Relaxed structures: I4/mmm In(110) on P21/m HfS3(001)

10 cells of In(110) on 6 of HfS3(001), with [2-2-1] along [100]; the film is strained by +2.3% and −2.8% in the plane and +0.9% along its normal. The learned potential PET-MAD placed the film on the substrate, for up to three pairs of terminations. DFT then relaxed up to 6 Å on each side of the interface, with the rest of the substrate held and the rest of the film rigid, and the same atoms of each slab alone.

The interface (Hf36In50S108), relaxed in r2SCAN+rVV10:
194
Lattice="0 10.1914 0 -10.7726 0 0 0 0 50.4" pbc="T T F"
S -9.88 1.917 7.227
S -6.289 1.917 7.227
S -2.698 1.917 7.227
S -9.873 4.937 7.217
S -6.282 4.937 7.217
S -2.692 4.937 7.217
S -9.88 7.012 7.227
S -6.289 7.012 7.227
S -2.698 7.012 7.227
S -9.873 10.032 7.217
S -6.282 10.032 7.217
S -2.692 10.032 7.217
Hf -8.081 0.877 8.776
Hf -4.49 0.877 8.776
Hf -0.899 0.877 8.776
Hf -8.081 5.973 8.776
Hf -4.49 5.973 8.776
Hf -0.899 5.973 8.776
S -8.081 3.425 9.677
S -4.49 3.425 9.677
S -0.899 3.425 9.677
S -8.081 8.521 9.677
S -4.49 8.521 9.677
S -0.899 8.521 9.677
S -9.876 0.874 10.624
S -6.285 0.874 10.624
S -2.694 0.874 10.624
S -9.876 5.97 10.624
S -6.285 5.97 10.624
S -2.694 5.97 10.624
Hf -9.875 3.423 11.521
Hf -6.284 3.423 11.521
Hf -2.693 3.423 11.521
Hf -9.875 8.519 11.521
Hf -6.284 8.519 11.521
Hf -2.693 8.519 11.521
S -8.079 2.38 13.067
S -4.489 2.38 13.067
S -0.898 2.38 13.067
S -8.079 4.452 13.082
S -4.489 4.452 13.082
S -0.898 4.452 13.082
S -8.079 7.475 13.067
S -4.489 7.475 13.067
S -0.898 7.475 13.067
S -8.079 9.548 13.082
S -4.489 9.548 13.082
S -0.898 9.548 13.082
S -9.875 1.025 16.124
S -6.284 1.025 16.124
S -2.693 1.025 16.124
S -9.875 3.098 16.14
S -6.284 3.098 16.14
S -2.693 3.098 16.14
S -9.875 6.12 16.124
S -6.284 6.12 16.124
S -2.693 6.12 16.124
S -9.875 8.193 16.14
S -6.284 8.193 16.14
S -2.693 8.193 16.14
Hf -8.079 2.054 17.685
Hf -4.489 2.054 17.685
Hf -0.898 2.054 17.685
Hf -8.079 7.149 17.685
Hf -4.489 7.149 17.685
Hf -0.898 7.149 17.685
S -8.079 4.603 18.587
S -4.489 4.603 18.587
S -0.898 4.603 18.587
S -8.079 9.698 18.587
S -4.489 9.698 18.587
S -0.898 9.698 18.587
S -9.875 2.053 19.539
S -6.284 2.053 19.539
S -2.693 2.053 19.539
S -9.875 7.149 19.539
S -6.284 7.149 19.539
S -2.693 7.149 19.539
Hf -9.875 4.602 20.44
Hf -6.284 4.602 20.44
Hf -2.693 4.602 20.44
Hf -9.875 9.698 20.44
Hf -6.284 9.698 20.44
Hf -2.693 9.698 20.44
S -8.079 0.535 22.001
S -4.489 0.535 22.001
S -0.898 0.535 22.001
S -8.079 3.558 21.985
S -4.489 3.558 21.985
S -0.898 3.558 21.985
S -8.079 5.631 22.001
S -4.489 5.631 22.001
S -0.898 5.631 22.001
S -8.079 8.654 21.985
S -4.489 8.654 21.985
S -0.898 8.654 21.985
S -9.875 2.203 25.043
S -6.284 2.203 25.043
S -2.693 2.203 25.043
S -9.875 7.299 25.043
S -6.284 7.299 25.043
S -2.693 7.299 25.043
S -9.875 4.276 25.058
S -6.284 4.276 25.058
S -2.693 4.276 25.058
S -9.875 9.372 25.058
S -6.284 9.372 25.058
S -2.693 9.372 25.058
Hf -8.079 3.232 26.604
Hf -4.489 3.232 26.604
Hf -0.898 3.232 26.604
Hf -8.079 8.328 26.604
Hf -4.489 8.328 26.604
Hf -0.898 8.328 26.604
S -8.096 0.684 27.52
S -0.866 0.684 27.528
S -8.109 5.782 27.53
S -0.884 5.781 27.521
S -4.514 0.681 27.554
S -4.462 5.784 27.554
S -9.874 3.231 28.434
S -6.278 3.239 28.446
S -2.699 3.225 28.446
S -9.876 8.328 28.432
S -6.271 8.325 28.45
S -2.705 8.333 28.451
Hf -2.644 0.675 29.347
Hf -6.325 5.791 29.348
Hf -6.376 0.678 29.404
Hf -2.605 5.785 29.41
Hf -9.844 0.673 29.452
Hf -9.91 5.793 29.45
S -8.084 2.06 30.778
S -0.888 4.394 30.772
S -0.892 7.16 30.778
S -8.09 9.487 30.775
S -4.49 1.744 30.879
S -0.914 1.837 30.879
S -8.063 4.631 30.873
S -4.485 4.74 30.911
S -8.06 6.962 30.879
S -0.919 9.701 30.888
S -4.481 6.819 30.958
S -4.502 9.861 30.977
In -8.389 0.723 33.032
In -0.619 5.714 33.032
In -7.342 4.284 33.541
In -1.625 2.196 33.584
In -6.838 7.298 33.587
In -2.097 9.354 33.632
In -4.598 2.984 33.704
In -3.441 6.538 33.983
In -5.545 10.072 33.988
In -9.878 8.264 34.115
In -9.797 3.126 35.005
In -8.851 5.941 36.14
In -0.184 0.424 36.167
In -3.525 1.176 36.242
In -2.264 4.248 36.229
In -5.483 5.231 36.169
In -6.808 2.184 36.288
In -1.239 7.394 36.338
In -4.518 8.307 36.323
In -7.797 9.221 36.319
In -5.601 0.159 38.57
In -8.833 1.178 38.57
In -1.292 2.197 38.57
In -4.524 3.216 38.57
In -7.756 4.235 38.57
In -0.215 5.254 38.57
In -3.447 6.273 38.57
In -6.679 7.293 38.57
In -9.91 8.312 38.57
In -2.37 9.331 38.57
In -0.214 0.153 40.925
In -3.446 1.172 40.925
In -6.678 2.191 40.925
In -9.909 3.211 40.925
In -2.369 4.23 40.925
In -5.6 5.249 40.925
In -8.832 6.268 40.925
In -1.291 7.287 40.925
In -4.523 8.306 40.925
In -7.755 9.325 40.925
In -5.6 0.157 43.281
In -8.832 1.176 43.281
In -1.291 2.196 43.281
In -4.523 3.215 43.281
In -7.755 4.234 43.281
In -0.214 5.253 43.281
In -3.446 6.272 43.281
In -6.677 7.291 43.281
In -9.909 8.31 43.281
In -2.368 9.329 43.281

The strained slab of I4/mmm In(110) alone (In50), relaxed in r2SCAN+rVV10:
50
Lattice="0 10.1914 0 -10.7726 0 0 0 0 23.04" pbc="T T F"
In -5.637 0.103 6.845
In -8.873 1.117 6.833
In -1.348 2.153 6.821
In -4.568 3.161 6.834
In -7.783 4.162 6.822
In -0.256 5.198 6.83
In -3.492 6.216 6.836
In -6.727 7.232 6.818
In -9.947 8.252 6.812
In -2.402 9.276 6.822
In -0.244 0.106 9.177
In -3.468 1.124 9.187
In -6.711 2.141 9.194
In -9.949 3.161 9.185
In -2.408 4.192 9.19
In -5.652 5.208 9.183
In -8.874 6.215 9.176
In -1.325 7.251 9.187
In -4.56 8.258 9.178
In -7.793 9.268 9.188
In -5.605 0.144 11.517
In -8.837 1.164 11.517
In -1.296 2.183 11.517
In -4.528 3.202 11.517
In -7.76 4.221 11.517
In -0.219 5.24 11.517
In -3.451 6.259 11.517
In -6.682 7.278 11.517
In -9.914 8.298 11.517
In -2.373 9.317 11.517
In -0.218 0.139 13.872
In -3.449 1.158 13.872
In -6.681 2.177 13.872
In -9.913 3.197 13.872
In -2.372 4.216 13.872
In -5.604 5.235 13.872
In -8.836 6.254 13.872
In -1.295 7.273 13.872
In -4.527 8.292 13.872
In -7.759 9.311 13.872
In -5.604 0.143 16.228
In -8.836 1.162 16.228
In -1.295 2.182 16.228
In -4.527 3.201 16.228
In -7.758 4.22 16.228
In -0.217 5.239 16.228
In -3.449 6.258 16.228
In -6.681 7.277 16.228
In -9.913 8.296 16.228
In -2.372 9.316 16.228
